Relaxed structures from a DFT study of Ta substituting for Ti at the (011) twin boundary in C54 TiSi2

They can include metastable forms and reference structures, such as a clean host or a free molecule. Learned potentials proposed many of the starting structures, and made any amorphous part.

A bicrystal and its third vector (Si128TaTi63), relaxed in r2SCAN:
192
Lattice="9.5577 5.9227 0.0001 -9.5577 5.9227 -0.0007 0.001 -0.0012 23.9051" pbc="T T T"
Ti -0.639 1.71 0
Ti -4.142 4.671 0
Ti 0.636 4.671 0
Ti 5.415 4.671 0.001
Ti -5.418 7.633 0
Ti -0.639 7.632 0
Ti 4.14 7.632 0
Ti 0.637 10.594 0
Si -3.002 2.647 1.154
Si 1.777 2.648 1.154
Si -6.558 5.609 1.154
Si -1.779 5.609 1.154
Si 2.999 5.609 1.154
Si 7.779 5.609 1.155
Si -3.002 8.57 1.154
Si 1.777 8.57 1.154
Si 0.604 0.648 1.991
Si -5.385 3.609 1.992
Si -0.606 3.609 1.992
Si 4.173 3.61 1.993
Si -4.177 6.571 1.993
Si 0.604 6.571 1.992
Si 5.382 6.57 1.992
Si -0.606 9.532 1.992
Ti -1.779 1.573 3.027
Ti -3.002 4.534 3.026
Ti 1.777 4.534 3.027
Ti 6.555 4.534 3.025
Ti -6.559 7.496 3.026
Ti -1.779 7.496 3.027
Ti 3 7.495 3.027
Ti 1.777 10.457 3.026
Si 0.588 2.507 3.978
Si -5.371 5.468 3.98
Si -0.589 5.468 3.979
Si 4.188 5.466 3.979
Si -4.191 8.43 3.978
Si 0.588 8.428 3.979
Si 5.366 8.432 3.978
Si -0.589 11.39 3.975
Si -1.787 3.52 5.019
Si 2.99 3.519 5.02
Si -7.773 6.48 5.019
Si -2.993 6.472 5.013
Si 1.784 6.479 5.02
Si 6.56 6.48 5.018
Si -1.787 9.44 5.016
Si 2.99 9.441 5.02
Ti -0.597 1.482 5.975
Ti -4.184 4.439 5.977
Ti 0.595 4.439 5.977
Ti 5.375 4.439 5.981
Ti -5.376 7.402 5.975
Ti -0.599 7.399 5.978
Ti 4.179 7.401 5.971
Ti 0.596 10.36 5.973
Si -2.989 2.402 6.929
Si 1.781 2.396 6.928
Si -6.57 5.362 6.93
Si -1.789 5.358 6.931
Si 2.988 5.363 6.933
Si 7.789 5.351 6.899
Si -2.995 8.308 6.918
Si 1.789 8.318 6.927
Si 0.589 0.447 7.97
Si -5.375 3.414 7.971
Si -0.591 3.412 7.976
Si 4.168 3.405 7.964
Si -4.194 6.369 7.975
Si 0.587 6.371 7.974
Si 5.344 6.41 7.984
Si -0.573 9.325 7.968
Ti -1.783 1.378 8.925
Ti -3.002 4.343 8.926
Ti 1.774 4.344 8.927
Ta 6.554 4.345 8.93
Ti -6.562 7.302 8.924
Ti -1.784 7.31 8.924
Ti 2.994 7.308 8.929
Ti 1.778 10.267 8.927
Si 0.602 2.305 9.959
Si -5.385 5.266 9.962
Si -0.606 5.268 9.957
Si 4.153 5.27 9.968
Si -4.196 8.198 9.953
Si 0.606 8.231 9.963
Si 5.375 8.235 9.958
Si -0.588 11.2 9.966
Si -1.778 3.271 10.799
Si 2.993 3.263 10.8
Si -7.774 6.232 10.804
Si -2.991 6.227 10.803
Si 1.771 6.233 10.803
Si 6.554 6.257 10.816
Si -1.742 9.189 10.825
Si 2.997 9.191 10.803
Ti -0.64 1.244 11.954
Ti -4.141 4.207 11.954
Ti 0.636 4.207 11.953
Ti 5.418 4.203 11.952
Ti -5.418 7.165 11.959
Ti -0.637 7.161 11.958
Ti 4.14 7.165 11.955
Ti 0.637 10.13 11.957
Si -1.779 3.268 13.108
Si 3 3.268 13.108
Si -7.781 6.229 13.111
Si -3.002 6.228 13.112
Si 1.778 6.228 13.11
Si 6.553 6.222 13.118
Si -1.776 9.19 13.121
Si 3.001 9.189 13.11
Si 0.603 2.306 13.948
Si -5.384 5.265 13.949
Si 4.174 5.265 13.948
Si -4.174 8.229 13.949
Si 0.606 8.228 13.949
Si 5.383 8.228 13.947
Si -0.604 5.265 13.95
Si -0.603 11.191 13.952
Ti -1.778 1.381 14.982
Ti -3.001 4.341 14.981
Ti 1.778 4.342 14.982
Ti 6.556 4.341 14.987
Ti -6.556 7.304 14.98
Ti -1.778 7.302 14.983
Ti 3.001 7.302 14.982
Ti 1.779 10.264 14.983
Si 0.59 0.447 15.936
Si -5.368 3.408 15.934
Si -0.589 3.408 15.935
Si 4.189 3.408 15.935
Si -4.189 6.369 15.935
Si 0.59 6.369 15.936
Si 5.368 6.37 15.935
Si -0.589 9.33 15.937
Si -2.992 2.396 16.976
Si 1.788 2.396 16.976
Si -6.565 5.357 16.976
Si -1.787 5.357 16.976
Si 2.992 5.358 16.976
Si 7.772 5.358 16.978
Si -2.992 8.318 16.977
Si 1.788 8.319 16.977
Ti -0.596 1.475 17.931
Ti -4.182 4.436 17.931
Ti 0.597 4.437 17.931
Ti 5.376 4.437 17.931
Ti -5.375 7.398 17.93
Ti -0.596 7.398 17.931
Ti 4.183 7.398 17.931
Ti 0.597 10.36 17.931
Si -1.786 3.516 18.885
Si 2.992 3.516 18.885
Si -7.77 6.477 18.885
Si -2.992 6.477 18.886
Si 1.787 6.477 18.885
Si 6.566 6.477 18.885
Si -1.786 9.438 18.886
Si 2.993 9.438 18.885
Si 0.591 2.504 19.927
Si -5.368 5.465 19.927
Si -0.589 5.465 19.927
Si 4.19 5.465 19.927
Si -4.189 8.427 19.926
Si 0.59 8.427 19.927
Si 5.369 8.427 19.927
Si -0.589 11.388 19.926
Ti -1.777 1.57 20.879
Ti -3 4.532 20.879
Ti 1.779 4.532 20.879
Ti 6.558 4.532 20.88
Ti -6.556 7.493 20.878
Ti -1.777 7.493 20.879
Ti 3.001 7.493 20.879
Ti 1.779 10.454 20.879
Si 0.605 0.645 21.913
Si -5.382 3.607 21.913
Si -0.604 3.607 21.912
Si 4.175 3.607 21.913
Si -4.174 6.568 21.913
Si 0.605 6.568 21.913
Si 5.384 6.568 21.913
Si -0.604 9.529 21.913
Si -3 2.645 22.751
Si 1.779 2.645 22.751
Si -6.556 5.607 22.751
Si -1.777 5.607 22.751
Si 3.001 5.607 22.751
Si 7.78 5.606 22.752
Si -3 8.568 22.751
Si 1.779 8.568 22.751

A bicrystal and its third vector (Si32TaTi15), relaxed in r2SCAN:
48
Lattice="4.7789 0 0.0002 0 5.9227 -0.0012 0.0012 -0.005 23.9215" pbc="T T T"
Ti 0.638 4.674 -0.002
Si 1.779 2.65 1.15
Si 3.001 5.613 1.151
Si 0.606 0.651 1.986
Si 4.173 3.612 1.986
Ti 3 1.578 3.026
Ti 1.778 4.539 3.022
Si 0.587 2.515 3.972
Si 4.192 5.473 3.972
Si 1.779 0.556 5.008
Si 2.993 3.526 5.013
Ti 4.178 1.486 5.971
Ti 0.599 4.441 5.979
Si 1.788 2.385 6.905
Si 3.002 5.356 6.897
Si 0.561 0.485 7.985
Si 4.18 3.403 7.959
Ti 2.981 1.386 8.929
Ta 1.773 4.348 8.937
Si 0.576 2.281 9.957
Si 4.168 5.277 9.979
Si 1.785 0.338 10.837
Si 3.025 3.264 10.837
Ti 4.14 1.233 11.973
Ti 0.637 4.207 11.961
Si 1.773 0.297 13.137
Si 3.003 3.266 13.132
Si 0.607 2.306 13.96
Si 4.178 5.262 13.967
Ti 3.004 1.377 14.997
Ti 1.78 4.337 15.001
Si 0.594 0.442 15.951
Si 4.192 3.401 15.953
Si 1.79 2.391 16.993
Si 2.996 5.354 16.993
Ti 4.186 1.472 17.945
Ti 0.601 4.433 17.945
Si 1.79 0.552 18.899
Si 2.996 3.511 18.899
Si 0.594 2.5 19.941
Si 4.193 5.463 19.939
Ti 3.005 1.565 20.893
Ti 1.783 4.527 20.892
Si 0.609 0.639 21.927
Si 4.178 3.601 21.928
Si 1.781 2.639 22.764
Si 3.005 5.601 22.765
Ti 4.144 1.709 23.918
